Relaxed structures from a DFT study of ClF3 adsorbed on bare β-Ga2O3(010)

They can include metastable forms and reference structures, such as a clean host or a free molecule. Learned potentials proposed many of the starting structures, and made any amorphous part.

A slab (ClF3Ga48O72), relaxed in r2SCAN+rVV10 with the first 40 atoms held:
124
Lattice="11.595 0 0 -2.9132 11.8541 0 0 0 29" pbc="T T F"
O 1.456 0.069 5.014
O 7.253 0.069 5.014
O 1.499 3.641 5.036
O 7.296 3.641 5.036
O 4.134 3.983 5
O 9.931 3.983 5
O -1.263 7.878 5.001
O 4.535 7.878 5.001
O 1.372 8.219 5.035
O 7.17 8.219 5.035
O 1.415 11.791 5.014
O 7.213 11.791 5.014
Ga 1.415 1.8 5.404
Ga 7.213 1.8 5.404
Ga -0.049 4.481 5.366
Ga 5.748 4.481 5.366
Ga 2.92 7.38 5.366
Ga 8.718 7.38 5.366
Ga 1.456 10.06 5.404
Ga 7.253 10.06 5.404
Ga 4.34 0.983 6.488
Ga 10.137 0.983 6.488
Ga 3.006 4.064 6.47
Ga 8.803 4.064 6.47
Ga -0.135 7.796 6.471
Ga 5.663 7.796 6.471
Ga -1.469 10.877 6.488
Ga 4.329 10.877 6.488
O 0.099 5.854 6.574
O 5.896 5.854 6.574
O 2.772 6.006 6.574
O 8.57 6.006 6.574
O 0.068 2.008 6.723
O 5.866 2.008 6.723
O 2.818 2.07 6.684
O 8.616 2.07 6.684
O 0.053 9.79 6.684
O 5.85 9.79 6.684
O 2.803 9.852 6.723
O 8.6 9.852 6.723
O 1.491 0.002 8.088
O 4.296 0 8.081
O 7.287 0.006 8.086
O 10.087 0.013 8.094
O 7.353 3.889 8.132
O 4.165 4.089 8.091
O 9.979 4.081 8.062
O -1.318 7.775 8.061
O 4.487 7.784 8.062
O 1.303 7.966 8.118
O 7.105 7.977 8.121
Ga 7.123 1.916 8.248
O 1.555 3.887 8.15
Ga 0.006 4.926 8.202
Ga 5.792 4.925 8.207
Ga 2.865 6.939 8.178
Ga 8.655 6.934 8.193
Ga 1.537 9.945 8.235
Ga 7.336 9.958 8.238
Ga 1.329 1.916 8.252
Ga 5.681 7.838 9.548
Ga 4.313 1.036 9.575
Ga 10.118 1.03 9.604
O 2.768 2.067 9.648
Ga 2.991 4.027 9.617
Ga 8.802 4.033 9.554
Ga -0.146 7.819 9.555
O 0.094 9.782 9.644
Ga -1.457 10.826 9.586
Ga 4.339 10.834 9.586
O 0.148 1.87 9.749
O 5.927 1.89 9.733
O 8.563 2.076 9.669
O 0.044 5.914 9.733
O 2.826 5.946 9.707
O 5.818 5.932 9.729
O 8.617 5.935 9.713
O 5.903 9.808 9.659
O 2.742 9.941 9.71
O 8.519 9.977 9.723
O 4.218 0.012 11.125
O 10.047 3.945 11.089
O -1.393 7.928 11.086
O 1.336 8.014 11.109
O 4.411 7.987 11.07
O 7.147 8.002 11.116
O 10.018 0.085 11.216
O 1.544 3.851 11.217
O 7.264 3.867 11.151
O 4.223 3.982 11.158
Ga 2.882 7.006 11.211
O -1.389 11.733 11.205
O 4.442 11.797 11.181
Ga 1.322 1.815 11.347
Ga 7.086 1.879 11.332
Ga 0.011 4.926 11.341
Ga 8.673 6.914 11.314
Ga 1.538 9.98 11.286
Ga 7.343 10.008 11.31
Ga 5.764 4.98 11.352
Ga 10.149 1.45 12.439
Ga 8.694 4.137 12.4
Ga -0.052 7.729 12.421
Ga 5.758 7.777 12.403
Ga -1.526 10.382 12.431
Ga 4.28 10.467 12.427
Ga 4.385 1.242 12.46
O 2.811 2.043 12.621
Ga 2.96 3.948 12.556
O 2.764 5.883 12.66
O 5.969 1.833 12.81
O 0.166 1.941 12.801
O 8.602 2.295 12.757
O 8.603 5.868 12.785
O -0.019 5.997 12.803
O 5.68 6.055 12.811
O 0.028 9.563 12.77
O 5.817 9.609 12.76
O 8.451 9.89 12.789
O 2.643 10.034 12.778
F 2.049 7.762 14.051
F 3.333 4.092 14.332
Cl 2.651 6.256 14.471
F 2.476 6.721 16.124

A slab (ClF3Ga48O72), relaxed in r2SCAN+rVV10 with the first 40 atoms held:
124
Lattice="11.595 0 0 -2.9132 11.8541 0 0 0 29" pbc="T T F"
O 1.456 0.069 5.014
O 7.253 0.069 5.014
O 1.499 3.641 5.036
O 7.296 3.641 5.036
O 4.134 3.983 5
O 9.931 3.983 5
O -1.263 7.878 5.001
O 4.535 7.878 5.001
O 1.372 8.219 5.035
O 7.17 8.219 5.035
O 1.415 11.791 5.014
O 7.213 11.791 5.014
Ga 1.415 1.8 5.404
Ga 7.213 1.8 5.404
Ga -0.049 4.481 5.366
Ga 5.748 4.481 5.366
Ga 2.92 7.38 5.366
Ga 8.718 7.38 5.366
Ga 1.456 10.06 5.404
Ga 7.253 10.06 5.404
Ga 4.34 0.983 6.488
Ga 10.137 0.983 6.488
Ga 3.006 4.064 6.47
Ga 8.803 4.064 6.47
Ga -0.135 7.796 6.471
Ga 5.663 7.796 6.471
Ga -1.469 10.877 6.488
Ga 4.329 10.877 6.488
O 0.099 5.854 6.574
O 5.896 5.854 6.574
O 2.772 6.006 6.574
O 8.57 6.006 6.574
O 0.068 2.008 6.723
O 5.866 2.008 6.723
O 2.818 2.07 6.684
O 8.616 2.07 6.684
O 0.053 9.79 6.684
O 5.85 9.79 6.684
O 2.803 9.852 6.723
O 8.6 9.852 6.723
O 4.297 -0.001 8.087
O 7.286 0.006 8.081
O 10.088 0.005 8.09
O 1.563 3.883 8.122
O 7.363 3.894 8.121
O 4.18 4.078 8.062
O 9.988 4.083 8.056
O -1.311 7.779 8.062
O 4.504 7.772 8.093
O 1.314 7.972 8.128
O -1.421 11.845 8.094
Ga 1.332 1.901 8.24
Ga 7.128 1.915 8.237
Ga 0.014 4.926 8.194
Ga 5.801 4.924 8.183
Ga 2.875 6.938 8.202
Ga 8.662 6.936 8.201
O 7.112 7.973 8.152
Ga 1.544 9.945 8.247
Ga 7.339 9.944 8.251
Ga 8.816 4.04 9.547
Ga 4.326 1.025 9.588
Ga 10.125 1.037 9.587
O 8.573 2.081 9.648
Ga 2.983 4.023 9.551
Ga -0.132 7.827 9.555
Ga 5.673 7.833 9.622
Ga -1.451 10.83 9.604
Ga 4.354 10.822 9.572
O 0.151 1.881 9.726
O 5.926 1.915 9.712
O 2.764 2.048 9.653
O 0.056 5.925 9.713
O 2.856 5.934 9.722
O 5.845 5.915 9.715
O 8.627 5.942 9.728
O 0.104 9.785 9.668
O 5.902 9.791 9.653
O 2.743 9.963 9.731
O 8.518 9.988 9.749
O 7.319 3.845 11.125
O 1.529 3.852 11.119
O 4.249 3.876 11.058
O 10.068 3.939 11.074
O -1.383 7.919 11.086
O 1.395 7.992 11.146
O 4.45 11.843 11.123
O 4.231 0.057 11.181
O 10.053 0.128 11.206
Ga 5.774 4.856 11.223
O 4.452 7.894 11.178
O 7.131 7.992 11.217
O -1.352 11.771 11.216
Ga 1.333 1.851 11.316
Ga 7.127 1.877 11.288
Ga 0.014 4.944 11.315
Ga 2.909 6.891 11.337
Ga 8.668 6.923 11.339
Ga 1.577 9.978 11.33
Ga 7.345 10.049 11.344
Ga 4.396 1.38 12.436
Ga 10.195 1.472 12.437
Ga 2.935 4.073 12.418
Ga 8.739 4.13 12.403
Ga -0.03 7.721 12.4
Ga -1.484 10.406 12.438
Ga 4.281 10.602 12.447
Ga 5.759 7.902 12.562
O 5.858 9.811 12.623
O 2.849 2.23 12.737
O 5.779 5.961 12.695
O 6.034 1.813 12.787
O 0.216 1.97 12.791
O 8.646 2.304 12.774
O 2.891 5.811 12.786
O 8.613 5.852 12.802
O -0.008 5.989 12.788
O 0.063 9.562 12.759
O 8.497 9.918 12.798
O 2.697 10.014 12.808
F 4.912 4.03 13.968
F 5.663 7.786 14.393
Cl 5.282 5.619 14.461
F 4.813 5.163 16.058

A slab (ClF3Ga48O72), relaxed in r2SCAN+rVV10 with the first 40 atoms held:
124
Lattice="11.595 0 0 -2.9132 11.8541 0 0 0 29" pbc="T T F"
O 1.456 0.069 5.014
O 7.253 0.069 5.014
O 1.499 3.641 5.036
O 7.296 3.641 5.036
O 4.134 3.983 5
O 9.931 3.983 5
O -1.263 7.878 5.001
O 4.535 7.878 5.001
O 1.372 8.219 5.035
O 7.17 8.219 5.035
O 1.415 11.791 5.014
O 7.213 11.791 5.014
Ga 1.415 1.8 5.404
Ga 7.213 1.8 5.404
Ga -0.049 4.481 5.366
Ga 5.748 4.481 5.366
Ga 2.92 7.38 5.366
Ga 8.718 7.38 5.366
Ga 1.456 10.06 5.404
Ga 7.253 10.06 5.404
Ga 4.34 0.983 6.488
Ga 10.137 0.983 6.488
Ga 3.006 4.064 6.47
Ga 8.803 4.064 6.47
Ga -0.135 7.796 6.471
Ga 5.663 7.796 6.471
Ga -1.469 10.877 6.488
Ga 4.329 10.877 6.488
O 0.099 5.854 6.574
O 5.896 5.854 6.574
O 2.772 6.006 6.574
O 8.57 6.006 6.574
O 0.068 2.008 6.723
O 5.866 2.008 6.723
O 2.818 2.07 6.684
O 8.616 2.07 6.684
O 0.053 9.79 6.684
O 5.85 9.79 6.684
O 2.803 9.852 6.723
O 8.6 9.852 6.723
O 4.189 4.062 8.037
O 10.002 4.076 8.028
O -1.326 7.773 8.023
O 4.474 7.793 8.037
O 4.296 0.031 8.104
O 10.099 0.022 8.106
O 1.561 3.866 8.11
O 7.362 3.861 8.107
O 1.316 7.999 8.104
O 7.099 7.981 8.09
O -1.429 11.834 8.123
O 4.372 11.836 8.107
Ga 1.323 1.878 8.246
Ga 0.018 4.923 8.187
Ga 5.815 4.9 8.178
Ga 8.649 6.941 8.186
Ga 2.858 6.955 8.183
Ga 7.328 9.969 8.248
Ga 7.141 1.882 8.284
Ga 1.543 9.984 8.292
Ga 2.999 4.034 9.509
Ga 8.82 3.995 9.509
Ga 5.665 7.836 9.517
Ga -0.131 7.871 9.495
O 8.613 2.071 9.61
O 0.073 9.789 9.607
O 5.894 9.792 9.639
Ga 4.315 1.001 9.669
Ga 10.119 0.999 9.67
O 0.131 1.879 9.74
O 2.76 2.066 9.663
O 2.8 5.933 9.681
O 5.823 5.921 9.671
O 8.605 5.898 9.672
O 0.06 5.962 9.675
O 8.547 9.961 9.691
Ga -1.44 10.849 9.712
Ga 4.362 10.86 9.675
O 5.925 1.873 9.754
O 2.743 10.009 9.771
O 4.201 4.005 11.036
O 10.025 4.011 11.039
O -1.371 7.83 10.996
O 4.422 7.857 11.041
O 7.159 7.915 11.03
O 7.232 3.849 11.133
O 1.423 3.891 11.097
O 1.403 8.031 11.133
O 4.216 0.016 11.226
Ga 1.341 1.885 11.243
O 7.419 0.023 11.251
Ga -0.05 5.016 11.278
Ga 5.753 4.958 11.266
Ga 2.87 6.912 11.277
Ga 8.679 6.877 11.266
Ga 7.503 9.881 11.312
O -1.415 11.846 11.301
O 7.215 11.827 11.263
Ga 6.876 1.896 11.461
Ga 1.708 10.002 11.469
Ga 2.872 4.097 12.345
Ga 5.758 7.744 12.337
Ga 8.697 4.082 12.351
Ga -0.079 7.856 12.352
O 8.909 9.527 12.478
Ga 9.734 1.002 12.713
Ga 4.1 1.115 12.743
O -0.189 1.905 12.736
O 2.658 2.304 12.653
O 8.478 2.302 12.716
O 6.012 9.527 12.663
O 0.118 9.616 12.706
Ga 4.568 10.679 12.686
O 5.674 1.924 12.838
O 2.822 5.846 12.77
O 8.642 5.837 12.769
O 5.784 5.999 12.774
O -0.024 6.097 12.758
O 2.966 9.96 12.83
Ga -1.333 10.79 12.895
F 3.16 0.01 13.84
Cl -0.17 3.227 13.786
F 5.724 11.794 13.805
F -2.409 11.558 14.102

A slab (ClF3Ga48O72), relaxed in r2SCAN+rVV10 with the first 40 atoms held:
124
Lattice="11.595 0 0 -2.9132 11.8541 0 0 0 29" pbc="T T F"
O 1.456 0.069 5.014
O 7.253 0.069 5.014
O 1.499 3.641 5.036
O 7.296 3.641 5.036
O 4.134 3.983 5
O 9.931 3.983 5
O -1.263 7.878 5.001
O 4.535 7.878 5.001
O 1.372 8.219 5.035
O 7.17 8.219 5.035
O 1.415 11.791 5.014
O 7.213 11.791 5.014
Ga 1.415 1.8 5.404
Ga 7.213 1.8 5.404
Ga -0.049 4.481 5.366
Ga 5.748 4.481 5.366
Ga 2.92 7.38 5.366
Ga 8.718 7.38 5.366
Ga 1.456 10.06 5.404
Ga 7.253 10.06 5.404
Ga 4.34 0.983 6.488
Ga 10.137 0.983 6.488
Ga 3.006 4.064 6.47
Ga 8.803 4.064 6.47
Ga -0.135 7.796 6.471
Ga 5.663 7.796 6.471
Ga -1.469 10.877 6.488
Ga 4.329 10.877 6.488
O 0.099 5.854 6.574
O 5.896 5.854 6.574
O 2.772 6.006 6.574
O 8.57 6.006 6.574
O 0.068 2.008 6.723
O 5.866 2.008 6.723
O 2.818 2.07 6.684
O 8.616 2.07 6.684
O 0.053 9.79 6.684
O 5.85 9.79 6.684
O 2.803 9.852 6.723
O 8.6 9.852 6.723
O 1.489 0.006 8.081
O 4.291 0.005 8.09
O 10.094 -0.001 8.087
O 1.565 3.894 8.121
O 7.361 3.883 8.122
O 4.191 4.083 8.056
O 9.978 4.078 8.062
O -1.294 7.773 8.093
O 4.486 7.779 8.062
O 7.112 7.972 8.128
O 4.377 11.845 8.094
Ga 1.331 1.915 8.236
Ga 7.129 1.901 8.24
Ga 0.003 4.924 8.183
Ga 5.811 4.927 8.194
Ga 2.864 6.936 8.201
Ga 8.673 6.939 8.202
O 1.315 7.973 8.151
Ga 7.342 9.945 8.247
Ga 1.542 9.944 8.251
Ga 3.018 4.04 9.547
Ga 4.328 1.037 9.587
Ga 10.124 1.025 9.587
O 2.775 2.081 9.648
Ga 8.78 4.023 9.551
Ga -0.124 7.833 9.621
Ga 5.665 7.826 9.554
Ga -1.444 10.822 9.572
Ga 4.346 10.83 9.604
O 0.128 1.915 9.712
O 5.948 1.881 9.726
O 8.562 2.048 9.653
O 0.048 5.915 9.715
O 2.83 5.942 9.728
O 5.854 5.925 9.713
O 8.653 5.934 9.722
O 0.105 9.791 9.653
O 5.902 9.785 9.668
O 2.721 9.988 9.749
O 8.54 9.962 9.731
O 1.522 3.845 11.124
O 4.27 3.939 11.074
O 7.327 3.853 11.119
O 10.046 3.876 11.058
O 4.415 7.919 11.086
O 7.192 7.992 11.146
O -1.348 11.843 11.123
O 4.255 0.128 11.206
O 10.028 0.057 11.181
Ga -0.024 4.856 11.222
O -1.346 7.894 11.177
O 1.334 7.992 11.217
O 4.446 11.771 11.216
Ga 1.33 1.877 11.287
Ga 7.131 1.851 11.316
Ga 5.811 4.944 11.315
Ga 2.87 6.923 11.339
Ga 8.706 6.891 11.337
Ga 1.547 10.049 11.344
Ga 7.375 9.978 11.33
Ga 10.194 1.38 12.435
Ga 4.398 1.472 12.437
Ga 2.942 4.13 12.402
Ga 8.733 4.073 12.418
Ga 5.768 7.721 12.4
Ga 4.314 10.406 12.438
Ga -1.516 10.601 12.447
Ga -0.039 7.902 12.562
O 0.061 9.811 12.623
O 8.647 2.23 12.737
O -0.018 5.961 12.694
O 0.236 1.814 12.787
O 6.014 1.97 12.791
O 2.849 2.304 12.773
O 8.688 5.811 12.785
O 2.815 5.852 12.801
O 5.789 5.989 12.788
O 5.861 9.562 12.759
O 2.7 9.918 12.798
O 8.495 10.014 12.808
F -0.888 4.029 13.964
F -0.14 7.785 14.392
Cl -0.52 5.618 14.459
F -0.993 5.16 16.053

A slab (ClF3Ga48O72), relaxed in r2SCAN+rVV10 with the first 40 atoms held:
124
Lattice="11.595 0 0 -2.9132 11.8541 0 0 0 29" pbc="T T F"
O 1.456 0.069 5.014
O 7.253 0.069 5.014
O 1.499 3.641 5.036
O 7.296 3.641 5.036
O 4.134 3.983 5
O 9.931 3.983 5
O -1.263 7.878 5.001
O 4.535 7.878 5.001
O 1.372 8.219 5.035
O 7.17 8.219 5.035
O 1.415 11.791 5.014
O 7.213 11.791 5.014
Ga 1.415 1.8 5.404
Ga 7.213 1.8 5.404
Ga -0.049 4.481 5.366
Ga 5.748 4.481 5.366
Ga 2.92 7.38 5.366
Ga 8.718 7.38 5.366
Ga 1.456 10.06 5.404
Ga 7.253 10.06 5.404
Ga 4.34 0.983 6.488
Ga 10.137 0.983 6.488
Ga 3.006 4.064 6.47
Ga 8.803 4.064 6.47
Ga -0.135 7.796 6.471
Ga 5.663 7.796 6.471
Ga -1.469 10.877 6.488
Ga 4.329 10.877 6.488
O 0.099 5.854 6.574
O 5.896 5.854 6.574
O 2.772 6.006 6.574
O 8.57 6.006 6.574
O 0.068 2.008 6.723
O 5.866 2.008 6.723
O 2.818 2.07 6.684
O 8.616 2.07 6.684
O 0.053 9.79 6.684
O 5.85 9.79 6.684
O 2.803 9.852 6.723
O 8.6 9.852 6.723
O 1.486 -0.001 8.089
O 4.291 0.003 8.087
O 7.292 0.004 8.081
O 1.558 3.884 8.129
O 7.366 3.883 8.118
O 4.182 4.073 8.059
O 9.989 4.072 8.057
O -1.305 7.789 8.073
O 4.491 7.788 8.074
O 1.315 7.979 8.132
O 7.112 7.98 8.143
O 7.178 11.852 8.091
Ga 1.324 1.911 8.245
Ga 7.129 1.912 8.236
Ga 0.007 4.931 8.199
Ga 5.806 4.917 8.189
Ga 2.87 6.939 8.199
Ga 8.667 6.944 8.191
Ga 1.54 9.949 8.245
Ga 7.339 9.942 8.245
Ga 8.81 4.022 9.549
Ga 4.32 1.024 9.59
Ga 10.124 1.009 9.602
Ga 2.998 4.03 9.553
Ga -0.118 7.84 9.577
Ga 5.655 7.824 9.591
Ga -1.456 10.837 9.592
Ga 4.346 10.841 9.583
O 0.143 1.865 9.737
O 5.931 1.89 9.713
O 2.758 2.051 9.666
O 8.575 2.056 9.657
O 0.032 5.934 9.717
O 2.843 5.938 9.718
O 5.85 5.923 9.699
O 8.648 5.931 9.701
O 0.098 9.804 9.655
O 5.899 9.798 9.661
O 2.731 9.99 9.737
O 8.515 9.992 9.761
O 1.511 3.863 11.114
O 4.257 3.906 11.063
O 7.316 3.858 11.095
O 10.069 3.916 11.078
O 4.442 7.914 11.133
O -1.39 7.967 11.117
O 1.371 7.995 11.137
O 4.222 0.089 11.204
O 10.056 0.082 11.232
O 7.18 7.998 11.174
O -1.397 11.77 11.219
O 4.446 11.827 11.165
Ga 1.323 1.877 11.324
Ga 7.108 1.887 11.299
Ga 5.78 4.94 11.292
Ga -0.005 4.957 11.32
Ga 2.899 6.912 11.331
Ga 8.695 6.898 11.293
Ga 1.572 9.998 11.336
Ga 7.292 9.994 11.308
Ga 4.381 1.455 12.417
Ga 10.18 1.476 12.423
Ga 2.922 4.131 12.394
Ga 8.709 4.12 12.387
Ga -0.045 7.745 12.449
Ga -1.461 10.402 12.409
Ga 4.299 10.498 12.411
Ga 5.796 7.726 12.501
O 5.856 9.677 12.628
O 0.114 9.63 12.685
O 0.207 1.934 12.804
O 6 1.935 12.784
O 2.833 2.289 12.758
O 8.627 2.292 12.767
O 8.679 5.848 12.767
O 2.861 5.853 12.796
O -0.003 6.001 12.786
O 5.784 5.953 12.758
O 2.708 9.967 12.807
O 8.5 9.909 12.861
Cl 8.451 8.237 14.323
F -1.374 8.301 14.301
F 6.607 8.016 14.385
F 8.557 7.023 15.438

A slab (ClF3Ga48O72, net moment 2 μB), relaxed in r2SCAN+rVV10 with the first 40 atoms held:
124
Lattice="11.595 0 0 -2.9132 11.8541 0 0 0 29" pbc="T T F"
O 1.456 0.069 5.014
O 7.253 0.069 5.014
O 1.499 3.641 5.036
O 7.296 3.641 5.036
O 4.134 3.983 5
O 9.931 3.983 5
O -1.263 7.878 5.001
O 4.535 7.878 5.001
O 1.372 8.219 5.035
O 7.17 8.219 5.035
O 1.415 11.791 5.014
O 7.213 11.791 5.014
Ga 1.415 1.8 5.404
Ga 7.213 1.8 5.404
Ga -0.049 4.481 5.366
Ga 5.748 4.481 5.366
Ga 2.92 7.38 5.366
Ga 8.718 7.38 5.366
Ga 1.456 10.06 5.404
Ga 7.253 10.06 5.404
Ga 4.34 0.983 6.488
Ga 10.137 0.983 6.488
Ga 3.006 4.064 6.47
Ga 8.803 4.064 6.47
Ga -0.135 7.796 6.471
Ga 5.663 7.796 6.471
Ga -1.469 10.877 6.488
Ga 4.329 10.877 6.488
O 0.099 5.854 6.574
O 5.896 5.854 6.574
O 2.772 6.006 6.574
O 8.57 6.006 6.574
O 0.068 2.008 6.723
O 5.866 2.008 6.723
O 2.818 2.07 6.684
O 8.616 2.07 6.684
O 0.053 9.79 6.684
O 5.85 9.79 6.684
O 2.803 9.852 6.723
O 8.6 9.852 6.723
O 4.189 4.062 8.038
O 10.004 4.077 8.03
O -1.329 7.777 8.029
O 4.474 7.796 8.042
O 4.295 0.03 8.109
O 10.099 0.021 8.11
O 1.558 3.871 8.118
O 7.362 3.859 8.111
O 1.312 7.999 8.113
O 7.098 7.982 8.099
O -1.432 11.836 8.126
O 4.377 11.831 8.115
Ga 1.323 1.882 8.238
Ga 0.017 4.933 8.193
Ga 5.815 4.895 8.176
Ga 8.649 6.939 8.183
Ga 2.854 6.958 8.181
Ga 7.336 9.97 8.23
Ga 7.138 1.878 8.279
Ga 1.544 9.982 8.287
Ga 3 4.036 9.508
Ga 8.82 3.988 9.507
Ga 5.664 7.822 9.516
Ga -0.145 7.88 9.507
O 8.61 2.068 9.612
O 0.072 9.794 9.612
Ga 4.314 0.996 9.672
Ga 10.12 1.006 9.665
O 0.134 1.88 9.741
O 2.759 2.065 9.668
O 2.796 5.935 9.681
O 5.826 5.913 9.673
O 8.61 5.893 9.668
O 0.039 5.971 9.687
O 5.908 9.796 9.666
O 8.545 9.962 9.691
Ga -1.442 10.852 9.704
Ga 4.36 10.867 9.684
O 5.926 1.865 9.759
O 2.746 10.008 9.775
O 4.199 4.004 11.036
O 10.024 3.999 11.04
O -1.4 7.884 11.022
O 4.426 7.854 11.039
O 7.163 7.909 11.033
O 7.232 3.845 11.137
O 1.419 3.891 11.103
O 1.402 8.032 11.138
O 4.213 0.012 11.236
Ga 1.348 1.893 11.232
Ga 7.408 9.89 11.236
O 7.422 0.019 11.262
Ga -0.056 5.01 11.282
Ga 5.752 4.952 11.269
Ga 2.872 6.91 11.276
Ga 8.684 6.864 11.254
O -1.418 11.848 11.301
O 7.22 11.833 11.26
Ga 6.877 1.893 11.464
Ga 1.727 9.998 11.476
Ga 2.871 4.105 12.345
Ga 5.759 7.736 12.338
Ga 8.696 4.079 12.351
Ga -0.072 7.841 12.351
O 8.896 9.536 12.444
Ga 9.73 1.001 12.71
Ga 4.111 1.134 12.733
O 2.659 2.308 12.654
O 8.48 2.302 12.725
O 6.018 9.527 12.658
O 0.126 9.602 12.719
Ga 4.564 10.674 12.697
O -0.174 1.871 12.772
O 8.648 5.837 12.767
O 2.819 5.851 12.772
O 5.795 5.994 12.777
O -0.04 6.086 12.767
O 2.964 9.961 12.848
O 5.686 1.923 12.851
Ga -1.25 10.83 12.883
F 3.12 0.03 13.828
Cl -0.171 3.221 13.79
F 5.732 11.788 13.809
F -2.477 11.384 14.061
